Relaxed point defects in CoNb5Ga2 (I4/mcm)

Each is one defect in a periodic cell, named by the atoms that it adds and removes. Nearby atoms may have rearranged, and its site needn't be the most stable one. Unless it was free, the lattice is the bulk crystal's, which may come from another functional.

One Nb vacancy (Co8Ga16Nb39), relaxed in r2SCAN:
63
Lattice="0 0 -9.8495 -10.3091 0 0 0 10.3091 0" pbc="T T T"
Nb -2.167 0.797 -9.847
Nb -4.357 2.987 -9.847
Ga -1.647 3.508 -9.793
Ga -8.663 6.801 -9.793
Nb -5.952 7.322 -9.847
Nb -8.142 9.512 -9.847
Nb -5.155 0 -8.618
Co 0 0 -8.618
Co -5.155 5.155 -8.618
Nb -8.142 0.797 -7.39
Ga -3.472 1.683 -7.381
Nb -0.794 2.121 -7.381
Nb -5.952 2.987 -7.39
Ga -8.663 3.508 -7.444
Nb -3.034 4.361 -7.381
Nb -7.275 5.948 -7.381
Ga -1.647 6.801 -7.444
Nb -4.357 7.322 -7.39
Nb -9.515 8.188 -7.381
Ga -6.837 8.626 -7.381
Nb -2.167 9.512 -7.39
Co 0 0 -6.162
Co -5.155 5.155 -6.162
Nb 0 5.155 -6.216
Nb -5.155 0 -6.149
Ga -1.687 3.467 -4.965
Ga -8.622 6.842 -4.965
Nb -2.174 0.778 -4.925
Ga -6.856 1.701 -4.926
Nb -9.535 2.176 -4.928
Nb -4.377 2.981 -4.925
Nb -7.331 4.38 -4.928
Nb -2.978 5.929 -4.928
Nb -5.932 7.328 -4.925
Nb -0.774 8.133 -4.928
Ga -3.453 8.608 -4.926
Nb -8.135 9.531 -4.925
Nb -5.155 0 -3.694
Co 0 0 -3.694
Co -5.155 5.155 -3.694
Nb 0 5.155 -3.694
Nb -8.135 0.778 -2.462
Ga -3.453 1.701 -2.461
Nb -0.774 2.176 -2.459
Nb -5.932 2.981 -2.462
Nb -2.978 4.38 -2.459
Nb -7.331 5.929 -2.459
Nb -4.377 7.328 -2.462
Nb -9.535 8.133 -2.459
Ga -6.856 8.608 -2.461
Nb -2.174 9.531 -2.462
Ga -8.622 3.467 -2.422
Ga -1.687 6.842 -2.422
Nb -5.155 0 -1.238
Co 0 0 -1.225
Co -5.155 5.155 -1.225
Nb 0 5.155 -1.171
Ga -6.837 1.683 -0.006
Nb -9.515 2.121 -0.006
Nb -7.275 4.361 -0.006
Nb -3.034 5.948 -0.006
Nb -0.794 8.188 -0.006
Ga -3.472 8.626 -0.006

One Co vacancy (Co7Ga16Nb40, net moment 1.4 μB), relaxed in r2SCAN:
63
Lattice="0 0 -9.8495 -10.3091 0 0 0 10.3091 0" pbc="T T T"
Ga -6.867 1.698 -9.84
Ga -1.698 3.443 -9.84
Ga -8.611 6.867 -9.84
Ga -3.443 8.611 -9.84
Nb -5.155 0 -8.618
Co -5.155 5.155 -8.618
Nb 0 5.155 -8.618
Nb -8.187 0.74 -7.379
Ga -3.443 1.698 -7.397
Nb -0.74 2.122 -7.379
Nb -5.927 2.978 -7.386
Ga -8.611 3.443 -7.397
Nb -2.978 4.382 -7.386
Nb -7.331 5.927 -7.386
Ga -1.698 6.867 -7.397
Nb -4.382 7.331 -7.386
Nb -9.569 8.187 -7.379
Ga -6.867 8.611 -7.397
Nb -2.122 9.569 -7.379
Nb -5.155 0 -6.162
Co 0 0 -6.175
Co -5.155 5.155 -6.155
Nb 0 5.155 -6.162
Nb -2.189 0.781 -4.905
Ga -6.849 1.697 -4.941
Nb -9.529 2.189 -4.905
Nb -4.377 2.988 -4.922
Ga -1.697 3.46 -4.941
Nb -7.321 4.377 -4.922
Nb -2.988 5.932 -4.922
Ga -8.612 6.849 -4.941
Nb -5.932 7.321 -4.922
Nb -0.781 8.12 -4.905
Ga -3.46 8.612 -4.941
Nb -8.12 9.529 -4.905
Nb -5.155 0 -3.694
Co 0 0 -3.694
Co -5.155 5.155 -3.694
Nb 0 5.155 -3.694
Nb -8.12 0.781 -2.482
Nb -0.781 2.189 -2.482
Nb -5.932 2.988 -2.465
Nb -2.988 4.377 -2.465
Nb -7.321 5.932 -2.465
Nb -4.377 7.321 -2.465
Nb -9.529 8.12 -2.482
Nb -2.189 9.529 -2.482
Ga -3.46 1.697 -2.446
Ga -8.612 3.46 -2.446
Ga -1.697 6.849 -2.446
Ga -6.849 8.612 -2.446
Nb -5.155 0 -1.225
Co 0 0 -1.212
Co -5.155 5.155 -1.232
Nb 0 5.155 -1.225
Nb -2.122 0.74 -0.008
Nb -9.569 2.122 -0.008
Nb -4.382 2.978 -0.001
Nb -7.331 4.382 -0.001
Nb -2.978 5.927 -0.001
Nb -5.927 7.331 -0.001
Nb -0.74 8.187 -0.008
Nb -8.187 9.569 -0.008

One Ga vacancy (Co8Ga15Nb40), relaxed in r2SCAN:
63
Lattice="0 0 -9.8495 -10.3091 0 0 0 10.3091 0" pbc="T T T"
Nb -5.154 0.001 -8.607
Co -5.217 5.172 -8.628
Nb -10.11 5.354 -8.639
Co -10.292 10.246 -8.628
Nb -8.137 0.779 -7.411
Ga -3.45 1.705 -7.387
Nb -0.77 2.178 -7.41
Nb -5.914 2.984 -7.397
Ga -8.605 3.463 -7.382
Nb -2.977 4.384 -7.41
Ga -1.692 6.858 -7.382
Nb -4.375 7.327 -7.411
Ga -6.864 8.599 -7.391
Nb -2.17 9.55 -7.397
Nb -7.294 5.915 -7.349
Nb -9.549 8.169 -7.349
Co -10.29 0.041 -6.165
Nb -5.152 0.002 -6.157
Nb -10.299 5.165 -6.169
Co -5.113 5.173 -6.165
Nb -2.163 0.776 -4.925
Ga -6.852 1.71 -4.925
Nb -9.534 2.197 -4.925
Nb -4.379 2.991 -4.925
Ga -1.694 3.461 -4.925
Nb -7.311 4.396 -4.925
Nb -2.958 5.93 -4.925
Ga -8.601 6.863 -4.924
Nb -5.907 7.338 -4.925
Nb -0.759 8.153 -4.925
Ga -3.444 8.612 -4.925
Nb -8.126 9.557 -4.925
Co -10.29 0.041 -3.685
Nb -5.152 0.002 -3.692
Nb -10.299 5.165 -3.68
Co -5.113 5.173 -3.685
Ga -3.45 1.705 -2.463
Nb -5.914 2.984 -2.452
Ga -8.605 3.463 -2.468
Nb -7.294 5.915 -2.5
Ga -1.692 6.858 -2.468
Nb -9.549 8.17 -2.5
Ga -6.864 8.599 -2.458
Nb -2.17 9.55 -2.452
Nb -8.137 0.779 -2.438
Nb -0.77 2.178 -2.44
Nb -2.977 4.384 -2.44
Nb -4.375 7.327 -2.438
Nb -5.154 0.001 -1.242
Co -5.217 5.172 -1.221
Nb -10.109 5.354 -1.209
Co -10.292 10.247 -1.221
Nb -2.139 0.832 0
Ga -6.838 1.65 0
Nb -9.506 2.132 0
Nb -4.322 3.016 0
Ga -1.569 3.585 0
Nb -7.314 4.295 0
Nb -3.022 5.958 0
Nb -6.044 7.313 0
Nb -0.859 8.15 0
Ga -3.504 8.626 0
Nb -8.15 9.419 0
